Relaxed structures: P63mc ZnO(11-20) on R-3c CaCO3(10-11)

2 cells of ZnO(11-20) on 2 of CaCO3(10-11), with [0001] along [1-210]; the film is strained by +3.2% and −3.8% in the plane and +0.1% along its normal. The learned potential PET-MAD placed the film on the substrate, for up to three pairs of terminations. DFT then relaxed up to 6 Å on each side of the interface, with the rest of the substrate held and the rest of the film rigid, and the same atoms of each slab alone.

The interface (18 C, 18 Ca, 110 O and 56 Zn atoms), relaxed in r2SCAN+rVV10:
202
Lattice="5.0064 0 0 0 11.5553 0 0 0 53.76" pbc="T T F"
O 2.777 4.423 6.636
O 0.807 1.594 6.947
Ca 0.015 3.711 6.938
O 3.828 0.599 7.112
C 5.005 0.746 7.526
C 2.392 5.277 7.506
O 1.149 5.644 7.512
O 3.205 5.734 8.406
O 0.44 0.129 8.585
Ca 2.389 1.366 8.632
O 1.853 8.537 8.643
Ca 4.971 7.295 8.678
O 4.02 3.015 8.865
O 1.138 3.311 9.432
C 4.897 3.31 9.749
C 2.484 8.922 9.664
O 3.779 8.967 9.665
Ca 0.004 10.665 10.642
O 3.183 0.581 10.675
Ca 2.491 4.878 10.657
O 0.688 6.367 10.664
O 1.867 9.273 10.75
O 4.508 3.661 10.913
C 2.521 0.836 11.746
O 1.236 0.862 11.702
C 0.02 6.605 11.743
O 3.743 6.588 11.715
O 3.149 1.088 12.835
Ca 0 2.524 12.802
O 1.858 3.96 12.769
O 0.645 6.866 12.835
Ca 2.503 8.302 12.802
O 4.361 9.738 12.769
C 2.503 4.24 13.851
O 3.794 4.24 13.851
C 0 10.017 13.851
O 1.291 10.017 13.851
Ca 2.503 0.177 14.901
O 0.645 1.613 14.868
O 1.858 4.519 14.934
Ca 0 5.955 14.901
O 3.149 7.391 14.868
O 4.361 10.297 14.934
C 0 1.893 15.95
O 3.716 1.893 15.95
O 1.212 7.671 15.95
C 2.503 7.671 15.95
O 0.645 2.173 17.033
Ca 2.503 3.609 17
O 4.361 5.045 16.967
O 3.149 7.95 17.033
Ca 0 9.386 17
O 1.858 10.822 16.967
C 0 5.324 18.049
O 1.291 5.324 18.049
C 2.503 11.102 18.049
O 3.794 11.102 18.049
Ca 0 1.262 19.099
O 3.149 2.698 19.066
O 4.361 5.604 19.132
Ca 2.503 7.04 19.099
O 0.645 8.476 19.066
O 1.858 11.381 19.132
C 2.474 3.027 20.112
O 1.185 3.054 20.079
O 3.731 8.704 20.142
C 0.009 8.747 20.151
Ca 2.606 10.451 21.074
O 3.098 3.329 21.186
O 1.847 6.247 21.217
O 0.63 9.075 21.231
O 4.213 0.574 21.332
Ca 4.967 4.753 21.263
O 1.37 0.58 21.869
C 0.153 0.872 22.17
C 2.445 6.589 22.298
O 3.731 6.667 22.34
Ca 2.674 2.053 23.123
O 4.921 1.495 23.247
O 3.096 9.817 23.242
O 1.212 3.963 23.282
O 1.763 6.824 23.378
Ca 4.909 8.387 23.421
O 4.021 4.177 23.502
C 0.166 4.076 24.021
C 2.421 10.399 24.168
O 2.731 0.024 24.545
O 1.389 9.784 24.671
Ca 2.462 5.142 24.944
O 0.328 4.199 25.298
O 3.748 8.417 25.924
O 3.061 2.781 25.994
Zn 3.677 0.857 26.087
Zn 1.81 8.502 26.163
O 1.242 6.641 26.266
O 0.529 0.891 26.363
Zn 1.194 2.606 26.357
Zn 4.413 6.827 26.645
Zn 3.88 3.547 27.629
Zn 4.019 9.489 27.616
O 3.487 5.526 27.682
O 0.974 9.388 27.712
Zn 1.318 11.331 27.668
O 3.284 11.278 27.703
O 0.825 3.723 27.944
Zn 1.511 5.524 27.886
Zn 3.889 0.689 29.307
O 3.37 2.601 29.304
Zn 1.479 8.449 29.341
O 3.464 8.408 29.253
O 0.854 0.699 29.394
Zn 1.391 2.568 29.407
Zn 3.954 6.511 29.419
O 0.923 6.556 29.422
Zn 3.918 3.559 30.931
Zn 3.934 9.367 30.938
O 0.882 3.607 31.001
Zn 1.423 5.476 30.99
O 3.403 5.473 30.956
O 0.905 9.37 30.969
Zn 1.424 11.266 30.966
O 3.401 11.257 30.957
O 0.899 0.704 32.575
Zn 3.93 0.698 32.576
Zn 1.428 2.601 32.576
O 3.403 2.595 32.576
O 0.899 6.482 32.575
Zn 3.93 6.475 32.576
Zn 1.428 8.379 32.576
O 3.403 8.373 32.576
O 0.899 3.593 34.192
Zn 3.93 3.586 34.193
Zn 1.428 5.49 34.193
O 3.403 5.484 34.193
O 0.899 9.371 34.192
Zn 3.93 9.364 34.193
Zn 1.428 11.268 34.193
O 3.403 11.261 34.193
O 0.899 0.704 35.809
Zn 3.93 0.698 35.81
Zn 1.428 2.601 35.81
O 3.403 2.595 35.81
O 0.899 6.482 35.809
Zn 3.93 6.475 35.81
Zn 1.428 8.379 35.81
O 3.403 8.373 35.81
O 0.899 3.593 37.426
Zn 3.93 3.586 37.427
Zn 1.428 5.49 37.427
O 3.403 5.484 37.427
O 0.899 9.371 37.426
Zn 3.93 9.364 37.427
Zn 1.428 11.268 37.427
O 3.403 11.261 37.427
O 0.899 0.704 39.043
Zn 3.93 0.698 39.044
Zn 1.428 2.601 39.044
O 3.403 2.595 39.044
O 0.899 6.482 39.043
Zn 3.93 6.475 39.044
Zn 1.428 8.379 39.044
O 3.403 8.373 39.044
O 0.899 3.593 40.66
Zn 3.93 3.586 40.661
Zn 1.428 5.49 40.661
O 3.403 5.484 40.661
O 0.899 9.371 40.66
Zn 3.93 9.364 40.661
Zn 1.428 11.268 40.661
O 3.403 11.261 40.661
O 0.899 0.704 42.277
Zn 3.93 0.698 42.278
Zn 1.428 2.601 42.278
O 3.403 2.595 42.278
O 0.899 6.482 42.277
Zn 3.93 6.475 42.278
Zn 1.428 8.379 42.278
O 3.403 8.373 42.278
O 0.911 3.583 43.9
Zn 3.939 3.602 43.866
Zn 1.435 5.475 43.867
O 3.414 5.497 43.901
O 0.911 9.361 43.9
Zn 3.939 9.38 43.866
Zn 1.435 11.253 43.867
O 3.414 11.274 43.901
O 0.898 0.693 45.493
O 3.402 2.613 45.495
O 0.898 6.47 45.493
O 3.402 8.39 45.495
Zn 3.933 0.73 45.551
Zn 1.43 2.574 45.553
Zn 3.933 6.507 45.551
Zn 1.43 8.351 45.553
Zn 4.048 3.802 46.872
Zn 1.546 5.282 46.873
Zn 4.048 9.579 46.872
Zn 1.546 11.06 46.873
O 0.878 3.554 47.122
O 3.383 5.532 47.125
O 0.878 9.331 47.122
O 3.383 11.309 47.125

The strained slab of P63mc ZnO(11-20) alone (56 O and 56 Zn atoms), relaxed in r2SCAN+rVV10:
112
Lattice="5.0064 0 0 0 11.5553 0 0 0 34.56" pbc="T T F"
O 0.863 0.674 6.778
O 3.365 2.65 6.777
O 0.863 6.452 6.778
O 3.365 8.428 6.777
Zn 4.031 0.921 7.031
Zn 1.528 2.402 7.033
Zn 4.031 6.699 7.031
Zn 1.528 8.18 7.033
Zn 3.913 3.628 8.348
Zn 1.41 5.472 8.348
Zn 3.913 9.406 8.348
Zn 1.41 11.249 8.348
O 0.879 3.591 8.412
O 3.382 5.511 8.409
O 0.879 9.368 8.412
O 3.382 11.288 8.409
O 0.892 0.705 10.001
Zn 3.917 0.721 10.038
Zn 1.415 2.598 10.039
O 3.396 2.616 9.999
O 0.892 6.483 10.001
Zn 3.917 6.499 10.038
Zn 1.415 8.376 10.039
O 3.396 8.394 9.999
O 0.886 3.607 11.631
Zn 3.911 3.597 11.618
Zn 1.408 5.498 11.617
O 3.389 5.49 11.63
O 0.886 9.385 11.631
Zn 3.911 9.375 11.618
Zn 1.408 11.276 11.617
O 3.389 11.268 11.63
O 0.887 0.714 13.234
Zn 3.918 0.707 13.234
Zn 1.415 2.611 13.234
O 3.391 2.604 13.235
O 0.887 6.492 13.234
Zn 3.918 6.485 13.234
Zn 1.415 8.388 13.234
O 3.391 8.382 13.235
O 0.887 3.603 14.851
Zn 3.918 3.596 14.851
Zn 1.415 5.5 14.851
O 3.391 5.493 14.852
O 0.887 9.38 14.851
Zn 3.918 9.374 14.851
Zn 1.415 11.277 14.851
O 3.391 11.271 14.852
O 0.887 0.714 16.468
Zn 3.918 0.707 16.468
Zn 1.415 2.611 16.468
O 3.391 2.604 16.469
O 0.887 6.492 16.468
Zn 3.918 6.485 16.468
Zn 1.415 8.388 16.468
O 3.391 8.382 16.469
O 0.887 3.603 18.085
Zn 3.918 3.596 18.085
Zn 1.415 5.5 18.085
O 3.391 5.493 18.086
O 0.887 9.38 18.085
Zn 3.918 9.374 18.085
Zn 1.415 11.277 18.085
O 3.391 11.271 18.086
O 0.887 0.714 19.702
Zn 3.918 0.707 19.703
Zn 1.415 2.611 19.702
O 3.391 2.604 19.703
O 0.887 6.492 19.702
Zn 3.918 6.485 19.703
Zn 1.415 8.388 19.702
O 3.391 8.382 19.703
O 0.887 3.603 21.319
Zn 3.918 3.596 21.32
Zn 1.415 5.5 21.319
O 3.391 5.493 21.32
O 0.887 9.38 21.319
Zn 3.918 9.374 21.32
Zn 1.415 11.277 21.319
O 3.391 11.271 21.32
O 0.887 0.714 22.936
Zn 3.918 0.707 22.936
Zn 1.415 2.611 22.936
O 3.391 2.604 22.937
O 0.887 6.492 22.936
Zn 3.918 6.485 22.936
Zn 1.415 8.388 22.936
O 3.391 8.382 22.937
Zn 3.926 3.612 24.525
Zn 1.423 5.485 24.525
Zn 3.926 9.389 24.525
Zn 1.423 11.262 24.525
O 0.899 3.593 24.558
O 3.401 5.506 24.56
O 0.899 9.37 24.558
O 3.401 11.284 24.56
O 0.886 0.702 26.151
Zn 3.92 0.739 26.21
Zn 1.417 2.583 26.211
O 3.389 2.622 26.154
O 0.886 6.48 26.151
Zn 3.92 6.517 26.21
Zn 1.417 8.361 26.211
O 3.389 8.4 26.154
Zn 4.035 3.811 27.53
Zn 1.534 5.292 27.531
Zn 4.035 9.589 27.53
Zn 1.534 11.069 27.531
O 0.866 3.563 27.78
O 3.37 5.541 27.783
O 0.866 9.341 27.78
O 3.37 11.319 27.783
